Relaxed structures: P41212 SiO2(001) on Fm-3m SrO(100)

1 cell of SiO2(001) on 2 of SrO(100), with [010] along [001]; the film is strained by +3.9% and +3.9% in the plane and −1.6% along its normal. The learned potential PET-MAD placed the film on the substrate, for up to three pairs of terminations. DFT then relaxed up to 6 Å on each side of the interface, with the rest of the substrate held and the rest of the film rigid, and the same atoms of each slab alone.

The interface (36 O, 11 Si and 14 Sr atoms), relaxed in r2SCAN+rVV10:
61
Lattice="3.6408 3.6408 0 -3.6408 3.6408 0 0 0 48" pbc="T T F"
Sr 0 0 6.788
Sr 0 3.641 6.788
O -1.822 5.457 6.859
O 1.819 5.457 6.859
O -0.001 0.001 9.339
Sr -1.82 1.822 9.338
Sr 1.821 1.822 9.338
O -0.001 3.642 9.339
Sr 0 0 11.919
O -1.82 1.82 11.919
O 1.82 1.82 11.919
Sr 0 3.641 11.919
O 0 0 14.494
Sr -1.82 1.82 14.494
Sr 1.82 1.82 14.494
O 0 3.641 14.494
Sr 0 0 17.068
O -1.82 1.82 17.068
O 1.82 1.82 17.068
Sr 0 3.641 17.068
Sr -1.812 1.83 19.616
O 0.008 3.646 19.636
Sr -1.818 5.462 19.639
O 3.635 3.637 19.667
O -1.848 5.425 22.003
Sr 0.006 0.011 22.194
O -1.801 1.855 22.384
Sr 0.043 3.676 22.414
Si -1.747 1.895 24.069
O 2.136 3.945 24.407
O 0.318 5.83 24.426
O -0.678 2.896 24.567
Si 2.891 2.915 25.418
O -1.759 5.485 26.016
O 0.006 0.07 26.586
Si 0.914 1.274 27.169
O -0.059 2.435 27.708
O -1.826 4.318 28.37
Si -0.618 3.384 28.889
O 0.6 4.332 29.373
O -1.151 2.441 30.09
Si 1.541 4.865 30.575
O 2.49 3.649 31.058
O 0.597 5.397 31.776
Si -0.617 6.35 32.261
O -1.835 5.405 32.745
O 3.557 3.654 33.46
Si 0.866 1.228 33.947
O -0.084 2.442 34.434
O -1.831 4.337 35.147
Si -0.618 3.384 35.635
O 0.6 4.332 36.119
O -1.15 2.442 36.838
Si 1.512 4.892 37.329
O 2.433 3.675 37.858
O 0.58 5.465 38.514
Si -0.591 6.423 39.056
O -1.746 5.457 39.649
O -0.015 0.146 40.187
Si 0.512 1.637 40.438
O -0.223 2.721 41.197

The strained slab of P41212 SiO2(001) alone (22 O and 11 Si atoms), relaxed in r2SCAN+rVV10:
33
Lattice="3.6408 3.6408 0 -3.6408 3.6408 0 0 0 32" pbc="T T F"
O -0.848 2.713 7.284
Si 1.627 5.593 7.875
O 0.125 6.124 8.039
O 1.739 4.159 8.584
Si 2.755 3.044 9.168
O -1.756 5.469 9.759
O 0.011 0.053 10.351
Si 0.914 1.268 10.913
O -0.068 2.449 11.422
O -1.826 4.33 12.125
Si -0.61 3.39 12.621
O 0.608 4.338 13.106
O -1.144 2.447 13.822
Si 1.548 4.871 14.307
O 2.498 3.655 14.79
O 0.605 5.403 15.508
Si -0.609 6.356 15.993
O -1.828 5.411 16.478
O 3.564 3.66 17.193
Si 0.874 1.234 17.68
O -0.076 2.448 18.166
O -1.823 4.343 18.88
Si -0.61 3.39 19.367
O 0.608 4.338 19.852
O -1.143 2.448 20.571
Si 1.519 4.898 21.061
O 2.441 3.681 21.591
O 0.588 5.471 22.246
Si -0.584 6.429 22.789
O -1.739 5.463 23.382
O -0.008 0.152 23.919
Si 0.52 1.643 24.171
O -0.215 2.727 24.929

The interface (36 O, 11 Si and 14 Sr atoms), relaxed in r2SCAN+rVV10:
61
Lattice="3.6408 3.6408 0 -3.6408 3.6408 0 0 0 48" pbc="T T F"
Sr 0 0 6.76
Sr 0 3.641 6.76
O -1.822 5.457 6.831
O 1.819 5.457 6.831
O -0.001 0.001 9.311
Sr -1.82 1.822 9.31
Sr 1.821 1.822 9.31
O -0.001 3.642 9.311
Sr 0 0 11.891
O -1.82 1.82 11.891
O 1.82 1.82 11.891
Sr 0 3.641 11.891
O 0 0 14.466
Sr -1.82 1.82 14.466
Sr 1.82 1.82 14.466
O 0 3.641 14.466
Sr 0 0 17.04
O -1.82 1.82 17.04
O 1.82 1.82 17.04
Sr 0 3.641 17.04
O 0.004 0.006 19.639
O -0.003 3.632 19.608
Sr -1.819 5.458 19.612
Sr 1.811 5.454 19.588
O -1.779 5.487 21.975
Sr 3.63 3.637 22.167
Sr -0.03 3.596 22.387
O 1.783 5.447 22.357
Si 1.747 5.389 24.041
O -0.297 1.53 24.372
O -2.216 3.316 24.407
O 0.768 4.302 24.541
Si 0.715 0.76 25.391
O -1.827 5.383 25.986
O 3.531 3.675 26.558
Si 2.356 2.725 27.138
O 1.134 3.615 27.688
O -0.652 5.481 28.334
Si 0.57 4.571 28.863
O -1.853 1.878 29.348
O 0.036 3.627 30.064
Si -0.913 2.411 30.549
O 0.037 1.194 31.032
O -1.856 2.943 31.75
Si -3.07 3.895 32.235
O -0.648 6.591 32.719
O 1.103 1.199 33.434
Si 2.053 2.414 33.922
O 1.103 3.629 34.408
O -0.644 5.523 35.122
Si 0.57 4.571 35.609
O -1.853 1.878 36.093
O 0.016 3.645 36.814
Si -0.955 2.449 37.31
O -0.033 1.258 37.877
O -1.926 3.01 38.467
Si -3.053 4.002 39.057
O 3.031 3.133 39.704
O 1.289 1.3 40.17
Si -0.841 5.383 40.474
O 0.211 4.596 41.221

The strained slab of P41212 SiO2(001) alone (22 O and 11 Si atoms), relaxed in r2SCAN+rVV10:
33
Lattice="3.6408 3.6408 0 -3.6408 3.6408 0 0 0 32" pbc="T T F"
O 0.947 4.482 7.239
Si -1.945 2.014 7.832
O -2.5 3.505 8.011
O -0.505 1.919 8.532
Si 0.589 0.889 9.132
O -1.822 5.376 9.726
O 3.548 3.658 10.315
Si 2.362 2.718 10.878
O 1.128 3.625 11.399
O -0.664 5.474 12.086
Si 0.565 4.561 12.596
O -1.858 1.868 13.08
O 0.032 3.617 13.797
Si -0.917 2.401 14.282
O 0.032 1.185 14.765
O -1.861 2.933 15.483
Si -3.074 3.886 15.968
O -0.652 6.581 16.452
O 1.099 1.19 17.167
Si 2.049 2.405 17.654
O 1.099 3.619 18.14
O -0.648 5.513 18.854
Si 0.565 4.561 19.342
O -1.858 1.868 19.826
O 0.012 3.635 20.547
Si -0.96 2.44 21.042
O -0.037 1.248 21.609
O -1.93 3 22.199
Si -3.057 3.993 22.79
O 3.027 3.124 23.437
O 1.285 1.29 23.903
Si -0.845 5.374 24.206
O 0.207 4.587 24.954
